Relaxed structures from a DFT study of an adlayer of CH3 on Ru(0001)

They can include metastable forms and reference structures, such as a clean host or a free molecule. Learned potentials proposed many of the starting structures, and made any amorphous part.

A slab (CH3Ru64), relaxed in rev-vdW-DF2 with the first 32 atoms held:
68
Lattice="10.8425 0 0 -5.4212 9.3898 0 0 0 22.5" pbc="T T F"
Ru 0 1.565 6
Ru 2.711 1.565 6
Ru 5.421 1.565 6
Ru 8.132 1.565 6
Ru -1.355 3.912 6
Ru 1.355 3.912 6
Ru 4.066 3.912 6
Ru 6.777 3.912 6
Ru -2.711 6.26 6
Ru 0 6.26 6
Ru 2.711 6.26 6
Ru 5.421 6.26 6
Ru -4.066 8.607 6
Ru -1.355 8.607 6
Ru 1.355 8.607 6
Ru 4.066 8.607 6
Ru 1.355 0.783 8.138
Ru 4.066 0.783 8.138
Ru 6.777 0.783 8.138
Ru 9.487 0.783 8.138
Ru 0 3.13 8.138
Ru 2.711 3.13 8.138
Ru 5.421 3.13 8.138
Ru 8.132 3.13 8.138
Ru -1.355 5.477 8.138
Ru 1.355 5.477 8.138
Ru 4.066 5.477 8.138
Ru 6.777 5.477 8.138
Ru -2.711 7.825 8.138
Ru 0 7.825 8.138
Ru 2.711 7.825 8.138
Ru 5.421 7.825 8.138
Ru 0.007 6.256 10.243
Ru 0.008 1.561 10.267
Ru 2.719 1.561 10.273
Ru 5.429 1.561 10.265
Ru 8.138 1.561 10.274
Ru -1.351 3.909 10.271
Ru 1.365 3.909 10.271
Ru 4.074 3.908 10.266
Ru 6.784 3.908 10.265
Ru -2.704 6.253 10.27
Ru 2.718 6.253 10.271
Ru 5.429 6.254 10.273
Ru -4.059 8.603 10.268
Ru -1.345 8.605 10.27
Ru 1.36 8.605 10.271
Ru 4.074 8.603 10.267
Ru 1.364 0.784 12.331
Ru 4.07 0.784 12.328
Ru 6.781 0.785 12.329
Ru 9.489 0.782 12.33
Ru 0.003 3.094 12.324
Ru 2.718 3.125 12.328
Ru 5.423 3.129 12.333
Ru 8.132 3.125 12.329
Ru 4.074 5.473 12.328
Ru 6.777 5.473 12.328
Ru -2.732 7.837 12.324
Ru 2.743 7.84 12.324
Ru 5.425 7.817 12.331
Ru -1.349 5.477 12.371
Ru 1.357 5.476 12.371
Ru 0.004 7.819 12.371
C 0.012 6.252 14.037
H -0.893 5.74 14.47
H 0.902 5.731 14.487
H 0.012 7.29 14.473

A slab (CH3Ru64), relaxed in rev-vdW-DF2 with the first 32 atoms held:
68
Lattice="10.8425 0 0 -5.4212 9.3898 0 0 0 22.5" pbc="T T F"
Ru 0 1.565 6
Ru 2.711 1.565 6
Ru 5.421 1.565 6
Ru 8.132 1.565 6
Ru -1.355 3.912 6
Ru 1.355 3.912 6
Ru 4.066 3.912 6
Ru 6.777 3.912 6
Ru -2.711 6.26 6
Ru 0 6.26 6
Ru 2.711 6.26 6
Ru 5.421 6.26 6
Ru -4.066 8.607 6
Ru -1.355 8.607 6
Ru 1.355 8.607 6
Ru 4.066 8.607 6
Ru 1.355 0.783 8.138
Ru 4.066 0.783 8.138
Ru 6.777 0.783 8.138
Ru 9.487 0.783 8.138
Ru 0 3.13 8.138
Ru 2.711 3.13 8.138
Ru 5.421 3.13 8.138
Ru 8.132 3.13 8.138
Ru -1.355 5.477 8.138
Ru 1.355 5.477 8.138
Ru 4.066 5.477 8.138
Ru 6.777 5.477 8.138
Ru -2.711 7.825 8.138
Ru 0 7.825 8.138
Ru 2.711 7.825 8.138
Ru 5.421 7.825 8.138
Ru 0.003 1.563 10.268
Ru 2.723 1.562 10.268
Ru 5.424 1.559 10.27
Ru 8.145 1.557 10.267
Ru -1.341 3.913 10.264
Ru 1.363 3.904 10.274
Ru 4.065 3.913 10.261
Ru 6.783 3.913 10.27
Ru -2.703 6.251 10.268
Ru 0.004 6.258 10.272
Ru 2.722 6.257 10.274
Ru 5.43 6.25 10.268
Ru -4.058 8.603 10.266
Ru -1.344 8.605 10.268
Ru 1.362 8.595 10.264
Ru 4.069 8.606 10.268
Ru 1.358 0.782 12.329
Ru 4.038 0.759 12.331
Ru 9.522 0.762 12.329
Ru 0.012 3.129 12.33
Ru 2.706 3.128 12.33
Ru -1.347 5.483 12.33
Ru 1.36 5.474 12.333
Ru 4.065 5.484 12.33
Ru 6.784 5.514 12.331
Ru -2.709 7.824 12.329
Ru -0.001 7.815 12.33
Ru 2.719 7.815 12.33
Ru 5.423 7.822 12.329
Ru 6.782 0.802 12.355
Ru 5.442 3.117 12.357
Ru 8.118 3.116 12.355
C 6.775 2.349 14.046
H 6.775 1.315 14.485
H 5.879 2.867 14.485
H 7.671 2.867 14.482

A slab (CH3Ru64), relaxed in rev-vdW-DF2 with the first 32 atoms held:
68
Lattice="10.8425 0 0 -5.4212 9.3898 0 0 0 22.5" pbc="T T F"
Ru 0 1.565 6
Ru 2.711 1.565 6
Ru 5.421 1.565 6
Ru 8.132 1.565 6
Ru -1.355 3.912 6
Ru 1.355 3.912 6
Ru 4.066 3.912 6
Ru 6.777 3.912 6
Ru -2.711 6.26 6
Ru 0 6.26 6
Ru 2.711 6.26 6
Ru 5.421 6.26 6
Ru -4.066 8.607 6
Ru -1.355 8.607 6
Ru 1.355 8.607 6
Ru 4.066 8.607 6
Ru 1.355 0.783 8.138
Ru 4.066 0.783 8.138
Ru 6.777 0.783 8.138
Ru 9.487 0.783 8.138
Ru 0 3.13 8.138
Ru 2.711 3.13 8.138
Ru 5.421 3.13 8.138
Ru 8.132 3.13 8.138
Ru -1.355 5.477 8.138
Ru 1.355 5.477 8.138
Ru 4.066 5.477 8.138
Ru 6.777 5.477 8.138
Ru -2.711 7.825 8.138
Ru 0 7.825 8.138
Ru 2.711 7.825 8.138
Ru 5.421 7.825 8.138
Ru 0.015 1.566 10.264
Ru 2.719 1.556 10.274
Ru 5.419 1.566 10.261
Ru 8.138 1.565 10.27
Ru -1.348 3.903 10.268
Ru 1.359 3.91 10.272
Ru 4.077 3.91 10.274
Ru 6.786 3.902 10.268
Ru 2.717 6.247 10.265
Ru -2.703 6.255 10.266
Ru 0.011 6.257 10.268
Ru 5.425 6.258 10.268
Ru -4.063 8.604 10.268
Ru -1.342 8.604 10.268
Ru 1.358 8.602 10.269
Ru 4.079 8.6 10.267
Ru 1.368 0.78 12.329
Ru 4.061 0.78 12.33
Ru 0.008 3.134 12.33
Ru 2.716 3.127 12.333
Ru 5.421 3.135 12.33
Ru 8.139 3.165 12.331
Ru -1.353 5.476 12.329
Ru 1.355 5.467 12.33
Ru 4.074 5.467 12.33
Ru 6.779 5.474 12.329
Ru -2.707 7.824 12.329
Ru -0.028 7.801 12.331
Ru 5.458 7.803 12.329
Ru 6.8 0.769 12.357
Ru 9.474 0.768 12.356
Ru 2.717 7.841 12.356
C 8.134 0.001 14.047
H 7.237 0.516 14.486
H 9.029 0.515 14.487
H 2.714 8.352 14.477

A slab (CH3Ru64), relaxed in rev-vdW-DF2 with the first 32 atoms held:
68
Lattice="10.8425 0 0 -5.4212 9.3898 0 0 0 22.5" pbc="T T F"
Ru 0 1.565 6
Ru 2.711 1.565 6
Ru 5.421 1.565 6
Ru 8.132 1.565 6
Ru -1.355 3.912 6
Ru 1.355 3.912 6
Ru 4.066 3.912 6
Ru 6.777 3.912 6
Ru -2.711 6.26 6
Ru 0 6.26 6
Ru 2.711 6.26 6
Ru 5.421 6.26 6
Ru -4.066 8.607 6
Ru -1.355 8.607 6
Ru 1.355 8.607 6
Ru 4.066 8.607 6
Ru 1.355 0.783 8.138
Ru 4.066 0.783 8.138
Ru 6.777 0.783 8.138
Ru 9.487 0.783 8.138
Ru 0 3.13 8.138
Ru 2.711 3.13 8.138
Ru 5.421 3.13 8.138
Ru 8.132 3.13 8.138
Ru -1.355 5.477 8.138
Ru 1.355 5.477 8.138
Ru 4.066 5.477 8.138
Ru 6.777 5.477 8.138
Ru -2.711 7.825 8.138
Ru 0 7.825 8.138
Ru 2.711 7.825 8.138
Ru 5.421 7.825 8.138
Ru 0.003 1.564 10.268
Ru 2.718 1.56 10.266
Ru 5.433 1.563 10.268
Ru 8.139 1.552 10.264
Ru -1.342 3.904 10.267
Ru 1.358 3.91 10.268
Ru 4.079 3.909 10.268
Ru 6.779 3.906 10.27
Ru -2.704 6.261 10.27
Ru 0.015 6.261 10.264
Ru 2.719 6.251 10.274
Ru 5.42 6.26 10.262
Ru -4.057 8.597 10.269
Ru -1.348 8.598 10.268
Ru 1.359 8.605 10.272
Ru 4.077 8.605 10.274
Ru 1.357 0.78 12.329
Ru 4.068 0.781 12.329
Ru 6.776 0.772 12.33
Ru 9.495 0.772 12.33
Ru 0.036 3.109 12.329
Ru 2.714 3.129 12.329
Ru 5.393 3.106 12.331
Ru 1.368 5.476 12.33
Ru 4.061 5.475 12.33
Ru 0.008 7.83 12.33
Ru 2.715 7.822 12.334
Ru 5.421 7.83 12.33
Ru -2.704 7.861 12.331
Ru 8.137 3.148 12.354
Ru -1.369 5.462 12.355
Ru 6.797 5.465 12.358
C 8.132 4.692 14.045
H 8.133 3.657 14.481
H -1.813 5.208 14.482
H 7.236 5.209 14.485

A slab (CH3Ru64), relaxed in rev-vdW-DF2 with the first 32 atoms held:
68
Lattice="10.8425 0 0 -5.4212 9.3898 0 0 0 22.5" pbc="T T F"
Ru 0 1.565 6
Ru 2.711 1.565 6
Ru 5.421 1.565 6
Ru 8.132 1.565 6
Ru -1.355 3.912 6
Ru 1.355 3.912 6
Ru 4.066 3.912 6
Ru 6.777 3.912 6
Ru -2.711 6.26 6
Ru 0 6.26 6
Ru 2.711 6.26 6
Ru 5.421 6.26 6
Ru -4.066 8.607 6
Ru -1.355 8.607 6
Ru 1.355 8.607 6
Ru 4.066 8.607 6
Ru 1.355 0.783 8.138
Ru 4.066 0.783 8.138
Ru 6.777 0.783 8.138
Ru 9.487 0.783 8.138
Ru 0 3.13 8.138
Ru 2.711 3.13 8.138
Ru 5.421 3.13 8.138
Ru 8.132 3.13 8.138
Ru -1.355 5.477 8.138
Ru 1.355 5.477 8.138
Ru 4.066 5.477 8.138
Ru 6.777 5.477 8.138
Ru -2.711 7.825 8.138
Ru 0 7.825 8.138
Ru 2.711 7.825 8.138
Ru 5.421 7.825 8.138
Ru 8.14 1.561 10.243
Ru 0.008 1.558 10.271
Ru 2.719 1.559 10.273
Ru 5.428 1.558 10.27
Ru -1.35 3.91 10.27
Ru 1.363 3.908 10.267
Ru 4.073 3.908 10.268
Ru 6.786 3.91 10.27
Ru -2.703 6.256 10.264
Ru 0.007 6.256 10.274
Ru 2.718 6.256 10.267
Ru 5.43 6.256 10.273
Ru -4.058 8.603 10.266
Ru -1.348 8.603 10.265
Ru 1.36 8.604 10.271
Ru 4.076 8.603 10.271
Ru 1.364 0.778 12.328
Ru 4.067 0.778 12.328
Ru 0.032 3.146 12.324
Ru 2.714 3.123 12.331
Ru 5.401 3.142 12.323
Ru -1.351 5.48 12.328
Ru 1.357 5.476 12.33
Ru 4.074 5.479 12.331
Ru 6.781 5.479 12.327
Ru -2.709 7.824 12.333
Ru 0 7.82 12.329
Ru 2.713 7.79 12.324
Ru 5.429 7.82 12.327
Ru 6.783 0.782 12.371
Ru 9.489 0.782 12.371
Ru 8.136 3.125 12.37
C 8.145 1.559 14.031
H 7.245 1.042 14.466
H 9.04 1.041 14.476
H 8.145 2.594 14.472

A slab (C3H9Ru64), relaxed in rev-vdW-DF2 with the first 32 atoms held:
76
Lattice="10.8425 0 0 -5.4212 9.3898 0 0 0 22.5" pbc="T T F"
Ru 0 1.565 6
Ru 2.711 1.565 6
Ru 5.421 1.565 6
Ru 8.132 1.565 6
Ru -1.355 3.912 6
Ru 1.355 3.912 6
Ru 4.066 3.912 6
Ru 6.777 3.912 6
Ru -2.711 6.26 6
Ru 0 6.26 6
Ru 2.711 6.26 6
Ru 5.421 6.26 6
Ru -4.066 8.607 6
Ru -1.355 8.607 6
Ru 1.355 8.607 6
Ru 4.066 8.607 6
Ru 1.355 0.783 8.138
Ru 4.066 0.783 8.138
Ru 6.777 0.783 8.138
Ru 9.487 0.783 8.138
Ru 0 3.13 8.138
Ru 2.711 3.13 8.138
Ru 5.421 3.13 8.138
Ru 8.132 3.13 8.138
Ru -1.355 5.477 8.138
Ru 1.355 5.477 8.138
Ru 4.066 5.477 8.138
Ru 6.777 5.477 8.138
Ru -2.711 7.825 8.138
Ru 0 7.825 8.138
Ru 2.711 7.825 8.138
Ru 5.421 7.825 8.138
Ru 2.716 1.563 10.243
Ru 1.363 8.6 10.241
Ru 0.004 1.549 10.265
Ru 5.431 1.562 10.27
Ru 8.143 1.565 10.269
Ru -1.354 3.907 10.271
Ru 1.37 3.906 10.267
Ru 4.07 3.914 10.271
Ru 6.788 3.91 10.265
Ru -2.711 6.262 10.258
Ru 0.005 6.263 10.271
Ru 2.727 6.261 10.266
Ru 5.429 6.253 10.276
Ru -4.06 8.604 10.279
Ru -1.35 8.596 10.268
Ru 4.07 8.602 10.27
Ru 4.04 0.789 12.349
Ru 9.507 0.789 12.32
Ru 8.103 3.106 12.325
Ru -0.024 3.158 12.34
Ru 5.451 3.154 12.317
Ru 1.342 5.44 12.337
Ru 4.083 5.473 12.322
Ru 6.767 5.479 12.329
Ru -2.715 7.794 12.319
Ru 5.428 7.817 12.326
Ru 1.362 0.774 12.365
Ru 6.79 0.778 12.359
Ru 2.738 3.113 12.361
Ru -1.336 5.469 12.351
Ru 2.709 7.835 12.366
Ru 0.009 7.854 12.354
C 2.717 1.564 14.037
C -0.005 4.69 14.046
C 1.36 8.61 14.036
H 6.788 0.245 14.492
H 1.801 1.058 14.454
H 3.594 1.055 14.513
H 2.716 2.613 14.452
H -0.026 3.663 14.496
H -0.893 5.229 14.476
H 0.905 5.196 14.469
H 0.456 8.09 14.461
H 2.257 8.077 14.462

A slab (C3H9Ru64), relaxed in rev-vdW-DF2 with the first 32 atoms held:
76
Lattice="10.8425 0 0 -5.4212 9.3898 0 0 0 22.5" pbc="T T F"
Ru 0 1.565 6
Ru 2.711 1.565 6
Ru 5.421 1.565 6
Ru 8.132 1.565 6
Ru -1.355 3.912 6
Ru 1.355 3.912 6
Ru 4.066 3.912 6
Ru 6.777 3.912 6
Ru -2.711 6.26 6
Ru 0 6.26 6
Ru 2.711 6.26 6
Ru 5.421 6.26 6
Ru -4.066 8.607 6
Ru -1.355 8.607 6
Ru 1.355 8.607 6
Ru 4.066 8.607 6
Ru 1.355 0.783 8.138
Ru 4.066 0.783 8.138
Ru 6.777 0.783 8.138
Ru 9.487 0.783 8.138
Ru 0 3.13 8.138
Ru 2.711 3.13 8.138
Ru 5.421 3.13 8.138
Ru 8.132 3.13 8.138
Ru -1.355 5.477 8.138
Ru 1.355 5.477 8.138
Ru 4.066 5.477 8.138
Ru 6.777 5.477 8.138
Ru -2.711 7.825 8.138
Ru 0 7.825 8.138
Ru 2.711 7.825 8.138
Ru 5.421 7.825 8.138
Ru 4.069 8.607 10.246
Ru 0.003 1.557 10.266
Ru 2.719 1.565 10.267
Ru 5.427 1.559 10.265
Ru 8.151 1.561 10.267
Ru -1.345 3.913 10.264
Ru 1.37 3.902 10.275
Ru 4.064 3.914 10.258
Ru 6.79 3.917 10.272
Ru 5.434 6.247 10.272
Ru -2.709 6.254 10.259
Ru 0.003 6.263 10.271
Ru 2.725 6.263 10.271
Ru -4.054 8.602 10.273
Ru -1.341 8.598 10.271
Ru 1.359 8.589 10.266
Ru 1.395 0.791 12.317
Ru 4.037 0.757 12.326
Ru 6.758 0.806 12.338
Ru 2.739 3.111 12.323
Ru 8.097 3.106 12.342
Ru 0.016 3.151 12.347
Ru 4.079 5.449 12.318
Ru 1.34 5.458 12.349
Ru 6.778 5.51 12.323
Ru -2.702 7.827 12.321
Ru -0.005 7.853 12.326
Ru 9.51 0.753 12.356
Ru 5.441 3.125 12.354
Ru -1.334 5.476 12.357
Ru 2.73 7.828 12.359
Ru 5.422 7.815 12.37
C 6.769 2.349 14.046
C 0.002 4.697 14.044
C 4.091 8.596 14.043
H 9.511 0.251 14.465
H 6.755 1.31 14.473
H 5.878 2.873 14.486
H 7.672 2.857 14.482
H -0.003 3.659 14.476
H -0.902 5.218 14.468
H 0.894 5.213 14.49
H 3.177 8.088 14.461
H 4.973 8.081 14.508

A slab (C3H9Ru64), relaxed in rev-vdW-DF2 with the first 32 atoms held:
76
Lattice="10.8425 0 0 -5.4212 9.3898 0 0 0 22.5" pbc="T T F"
Ru 0 1.565 6
Ru 2.711 1.565 6
Ru 5.421 1.565 6
Ru 8.132 1.565 6
Ru -1.355 3.912 6
Ru 1.355 3.912 6
Ru 4.066 3.912 6
Ru 6.777 3.912 6
Ru -2.711 6.26 6
Ru 0 6.26 6
Ru 2.711 6.26 6
Ru 5.421 6.26 6
Ru -4.066 8.607 6
Ru -1.355 8.607 6
Ru 1.355 8.607 6
Ru 4.066 8.607 6
Ru 1.355 0.783 8.138
Ru 4.066 0.783 8.138
Ru 6.777 0.783 8.138
Ru 9.487 0.783 8.138
Ru 0 3.13 8.138
Ru 2.711 3.13 8.138
Ru 5.421 3.13 8.138
Ru 8.132 3.13 8.138
Ru -1.355 5.477 8.138
Ru 1.355 5.477 8.138
Ru 4.066 5.477 8.138
Ru 6.777 5.477 8.138
Ru -2.711 7.825 8.138
Ru 0 7.825 8.138
Ru 2.711 7.825 8.138
Ru 5.421 7.825 8.138
Ru 2.716 1.56 10.24
Ru 6.785 3.908 10.241
Ru 2.718 6.258 10.24
Ru 0.007 1.558 10.272
Ru 5.429 1.558 10.275
Ru 8.142 1.561 10.27
Ru -1.347 3.905 10.266
Ru 1.36 3.91 10.274
Ru 4.073 3.908 10.275
Ru -2.705 6.257 10.27
Ru 0.007 6.253 10.269
Ru 5.431 6.259 10.276
Ru -4.062 8.604 10.264
Ru -1.346 8.604 10.272
Ru 1.366 8.605 10.265
Ru 4.072 8.605 10.27
Ru 6.788 0.749 12.316
Ru 9.492 0.78 12.321
Ru -0.022 3.134 12.317
Ru 2.713 3.094 12.346
Ru 5.455 3.142 12.346
Ru -1.324 5.492 12.319
Ru 4.045 5.492 12.347
Ru -2.707 7.791 12.32
Ru -0.017 7.834 12.317
Ru 5.448 7.844 12.318
Ru 1.363 0.778 12.37
Ru 4.067 0.778 12.362
Ru 8.134 3.132 12.37
Ru 1.357 5.478 12.362
Ru 6.787 5.475 12.361
Ru 2.711 7.821 12.371
C 2.718 1.543 14.038
C 6.8 3.913 14.037
C 2.712 6.262 14.036
H 1.815 1.026 14.467
H 3.611 1.021 14.477
H 2.714 2.58 14.473
H 5.903 3.395 14.472
H 7.698 3.396 14.476
H 6.801 4.953 14.467
H 1.808 5.748 14.464
H 3.606 5.75 14.483
H 2.708 7.303 14.466

A slab (C3H9Ru64), relaxed in rev-vdW-DF2 with the first 32 atoms held:
76
Lattice="10.8425 0 0 -5.4212 9.3898 0 0 0 22.5" pbc="T T F"
Ru 0 1.565 6
Ru 2.711 1.565 6
Ru 5.421 1.565 6
Ru 8.132 1.565 6
Ru -1.355 3.912 6
Ru 1.355 3.912 6
Ru 4.066 3.912 6
Ru 6.777 3.912 6
Ru -2.711 6.26 6
Ru 0 6.26 6
Ru 2.711 6.26 6
Ru 5.421 6.26 6
Ru -4.066 8.607 6
Ru -1.355 8.607 6
Ru 1.355 8.607 6
Ru 4.066 8.607 6
Ru 1.355 0.783 8.138
Ru 4.066 0.783 8.138
Ru 6.777 0.783 8.138
Ru 9.487 0.783 8.138
Ru 0 3.13 8.138
Ru 2.711 3.13 8.138
Ru 5.421 3.13 8.138
Ru 8.132 3.13 8.138
Ru -1.355 5.477 8.138
Ru 1.355 5.477 8.138
Ru 4.066 5.477 8.138
Ru 6.777 5.477 8.138
Ru -2.711 7.825 8.138
Ru 0 7.825 8.138
Ru 2.711 7.825 8.138
Ru 5.421 7.825 8.138
Ru 2.717 1.563 10.243
Ru 0.013 1.555 10.264
Ru 5.434 1.553 10.266
Ru 8.13 1.56 10.272
Ru -1.353 3.915 10.27
Ru 1.373 3.917 10.267
Ru 4.065 3.905 10.274
Ru 6.781 3.91 10.258
Ru 0.009 6.248 10.274
Ru -2.696 6.257 10.263
Ru 2.707 6.263 10.264
Ru 5.43 6.263 10.278
Ru -4.065 8.6 10.265
Ru -1.349 8.606 10.271
Ru 1.372 8.607 10.269
Ru 4.074 8.59 10.263
Ru 6.76 0.747 12.323
Ru 9.486 0.795 12.346
Ru -0.031 3.135 12.338
Ru 8.172 3.1 12.348
Ru 5.443 3.161 12.338
Ru -1.336 5.518 12.326
Ru 1.353 5.489 12.324
Ru -2.706 7.796 12.319
Ru 0.01 7.816 12.325
Ru 2.702 7.827 12.329
Ru 5.431 7.852 12.323
Ru 1.389 0.761 12.358
Ru 4.065 0.785 12.362
Ru 2.696 3.103 12.357
Ru 4.091 5.469 12.351
Ru 6.758 5.479 12.35
C 2.717 1.551 14.043
C 9.476 2.354 14.046
C 5.424 4.699 14.047
H 1.827 1.026 14.485
H 3.619 1.05 14.489
H 9.494 1.31 14.463
H 2.699 2.6 14.456
H -0.466 2.882 14.464
H 8.586 2.858 14.509
H 5.437 3.658 14.473
H 4.52 5.205 14.482
H 6.314 5.223 14.488

A slab (C4H12Ru64), relaxed in rev-vdW-DF2 with the first 32 atoms held:
80
Lattice="10.8425 0 0 -5.4212 9.3898 0 0 0 22.5" pbc="T T F"
Ru 0 1.565 6
Ru 2.711 1.565 6
Ru 5.421 1.565 6
Ru 8.132 1.565 6
Ru -1.355 3.912 6
Ru 1.355 3.912 6
Ru 4.066 3.912 6
Ru 6.777 3.912 6
Ru -2.711 6.26 6
Ru 0 6.26 6
Ru 2.711 6.26 6
Ru 5.421 6.26 6
Ru -4.066 8.607 6
Ru -1.355 8.607 6
Ru 1.355 8.607 6
Ru 4.066 8.607 6
Ru 1.355 0.783 8.138
Ru 4.066 0.783 8.138
Ru 6.777 0.783 8.138
Ru 9.487 0.783 8.138
Ru 0 3.13 8.138
Ru 2.711 3.13 8.138
Ru 5.421 3.13 8.138
Ru 8.132 3.13 8.138
Ru -1.355 5.477 8.138
Ru 1.355 5.477 8.138
Ru 4.066 5.477 8.138
Ru 6.777 5.477 8.138
Ru -2.711 7.825 8.138
Ru 0 7.825 8.138
Ru 2.711 7.825 8.138
Ru 5.421 7.825 8.138
Ru 2.717 1.558 10.241
Ru 6.786 3.909 10.241
Ru 2.716 6.258 10.241
Ru 0.009 1.558 10.277
Ru 5.431 1.554 10.27
Ru 8.14 1.562 10.274
Ru -1.346 3.897 10.265
Ru 1.355 3.91 10.27
Ru 4.072 3.908 10.271
Ru -2.71 6.253 10.268
Ru 0.014 6.251 10.267
Ru 5.434 6.262 10.271
Ru -4.07 8.606 10.261
Ru -1.348 8.61 10.271
Ru 1.371 8.611 10.264
Ru 4.072 8.603 10.276
Ru 6.786 0.76 12.316
Ru 9.493 0.78 12.323
Ru -0.013 3.129 12.317
Ru 2.704 3.093 12.344
Ru 5.459 3.136 12.343
Ru -1.325 5.505 12.336
Ru 4.047 5.5 12.344
Ru -2.695 7.784 12.34
Ru -0.031 7.828 12.335
Ru 5.439 7.839 12.318
Ru 1.359 0.786 12.365
Ru 4.069 0.809 12.354
Ru 8.126 3.124 12.365
Ru 1.384 5.463 12.352
Ru 6.76 5.456 12.352
Ru 2.721 7.82 12.365
C 2.723 1.549 14.04
C 6.789 3.915 14.041
C 2.714 6.256 14.037
C -1.356 7.04 14.049
H 1.802 5.737 14.45
H 1.822 1.014 14.454
H 3.625 1.023 14.463
H 2.715 2.57 14.502
H 5.906 3.404 14.505
H 7.701 3.403 14.459
H 6.795 4.962 14.458
H 3.594 5.753 14.511
H -1.324 6.006 14.483
H 2.695 7.304 14.453
H -2.268 7.533 14.481
H -0.474 7.586 14.478

A slab (C4H12Ru64), relaxed in rev-vdW-DF2 with the first 32 atoms held:
80
Lattice="10.8425 0 0 -5.4212 9.3898 0 0 0 22.5" pbc="T T F"
Ru 0 1.565 6
Ru 2.711 1.565 6
Ru 5.421 1.565 6
Ru 8.132 1.565 6
Ru -1.355 3.912 6
Ru 1.355 3.912 6
Ru 4.066 3.912 6
Ru 6.777 3.912 6
Ru -2.711 6.26 6
Ru 0 6.26 6
Ru 2.711 6.26 6
Ru 5.421 6.26 6
Ru -4.066 8.607 6
Ru -1.355 8.607 6
Ru 1.355 8.607 6
Ru 4.066 8.607 6
Ru 1.355 0.783 8.138
Ru 4.066 0.783 8.138
Ru 6.777 0.783 8.138
Ru 9.487 0.783 8.138
Ru 0 3.13 8.138
Ru 2.711 3.13 8.138
Ru 5.421 3.13 8.138
Ru 8.132 3.13 8.138
Ru -1.355 5.477 8.138
Ru 1.355 5.477 8.138
Ru 4.066 5.477 8.138
Ru 6.777 5.477 8.138
Ru -2.711 7.825 8.138
Ru 0 7.825 8.138
Ru 2.711 7.825 8.138
Ru 5.421 7.825 8.138
Ru 2.716 1.564 10.243
Ru 1.368 8.605 10.245
Ru 0.011 1.555 10.264
Ru 5.433 1.558 10.269
Ru 8.129 1.562 10.269
Ru -1.354 3.917 10.272
Ru 1.372 3.918 10.265
Ru 4.065 3.907 10.276
Ru 6.78 3.911 10.258
Ru 0.005 6.248 10.272
Ru -2.698 6.257 10.259
Ru 2.709 6.264 10.267
Ru 5.43 6.262 10.276
Ru -4.066 8.598 10.268
Ru -1.351 8.602 10.273
Ru 4.075 8.59 10.265
Ru 6.765 0.749 12.35
Ru 4.038 0.798 12.343
Ru 9.507 0.807 12.335
Ru -0.033 3.14 12.337
Ru 8.173 3.107 12.342
Ru 5.439 3.166 12.335
Ru -1.339 5.515 12.322
Ru 1.348 5.457 12.317
Ru 4.092 5.464 12.346
Ru -2.716 7.796 12.315
Ru 5.439 7.851 12.32
Ru 1.384 0.761 12.359
Ru 2.694 3.109 12.358
Ru 6.759 5.481 12.352
Ru 0.01 7.812 12.363
Ru 2.693 7.832 12.361
C 2.702 1.562 14.046
C -1.362 2.359 14.046
C 5.425 4.697 14.046
C 1.346 8.602 14.045
H 6.766 0.256 14.467
H 1.812 1.034 14.485
H 3.602 1.062 14.491
H 9.507 1.314 14.459
H 2.681 2.609 14.46
H -0.473 2.891 14.479
H 8.58 2.854 14.497
H 5.438 3.66 14.477
H 4.521 5.207 14.477
H 6.317 5.225 14.48
H 0.46 8.084 14.497
H 2.256 8.093 14.468

A slab (C4H12Ru64), relaxed in rev-vdW-DF2 with the first 32 atoms held:
80
Lattice="10.8425 0 0 -5.4212 9.3898 0 0 0 22.5" pbc="T T F"
Ru 0 1.565 6
Ru 2.711 1.565 6
Ru 5.421 1.565 6
Ru 8.132 1.565 6
Ru -1.355 3.912 6
Ru 1.355 3.912 6
Ru 4.066 3.912 6
Ru 6.777 3.912 6
Ru -2.711 6.26 6
Ru 0 6.26 6
Ru 2.711 6.26 6
Ru 5.421 6.26 6
Ru -4.066 8.607 6
Ru -1.355 8.607 6
Ru 1.355 8.607 6
Ru 4.066 8.607 6
Ru 1.355 0.783 8.138
Ru 4.066 0.783 8.138
Ru 6.777 0.783 8.138
Ru 9.487 0.783 8.138
Ru 0 3.13 8.138
Ru 2.711 3.13 8.138
Ru 5.421 3.13 8.138
Ru 8.132 3.13 8.138
Ru -1.355 5.477 8.138
Ru 1.355 5.477 8.138
Ru 4.066 5.477 8.138
Ru 6.777 5.477 8.138
Ru -2.711 7.825 8.138
Ru 0 7.825 8.138
Ru 2.711 7.825 8.138
Ru 5.421 7.825 8.138
Ru 2.719 1.555 10.246
Ru 8.138 1.563 10.248
Ru 2.715 6.258 10.239
Ru 0.01 1.557 10.28
Ru 5.43 1.554 10.27
Ru -1.349 3.899 10.266
Ru 1.357 3.91 10.267
Ru 4.076 3.909 10.269
Ru 6.79 3.91 10.265
Ru 0.012 6.249 10.272
Ru -2.707 6.252 10.266
Ru 5.436 6.256 10.274
Ru -4.069 8.604 10.26
Ru -1.347 8.609 10.266
Ru 1.368 8.609 10.271
Ru 4.076 8.6 10.272
Ru 0.008 3.15 12.312
Ru 2.708 3.091 12.349
Ru 5.436 3.154 12.307
Ru -1.347 5.497 12.345
Ru 6.749 5.454 12.319
Ru -2.699 7.781 12.345
Ru -0.035 7.817 12.332
Ru 2.722 7.783 12.348
Ru 5.445 7.829 12.316
Ru 1.367 0.781 12.359
Ru 4.061 0.808 12.356
Ru 6.793 0.792 12.353
Ru 9.485 0.779 12.362
Ru 8.13 3.109 12.367
Ru 1.387 5.457 12.35
Ru 4.073 5.482 12.361
C 2.724 1.546 14.047
C 8.15 1.546 14.04
C 2.72 6.235 14.041
C -1.364 7.042 14.045
H 1.827 1.009 14.465
H 3.63 1.023 14.465
H 7.244 1.03 14.463
H 9.044 1.028 14.484
H 2.719 2.567 14.507
H 8.144 2.585 14.47
H 1.816 5.717 14.465
H 3.613 5.73 14.497
H -1.346 6.008 14.482
H 2.709 7.281 14.458
H -2.271 7.544 14.481
H -0.474 7.582 14.467
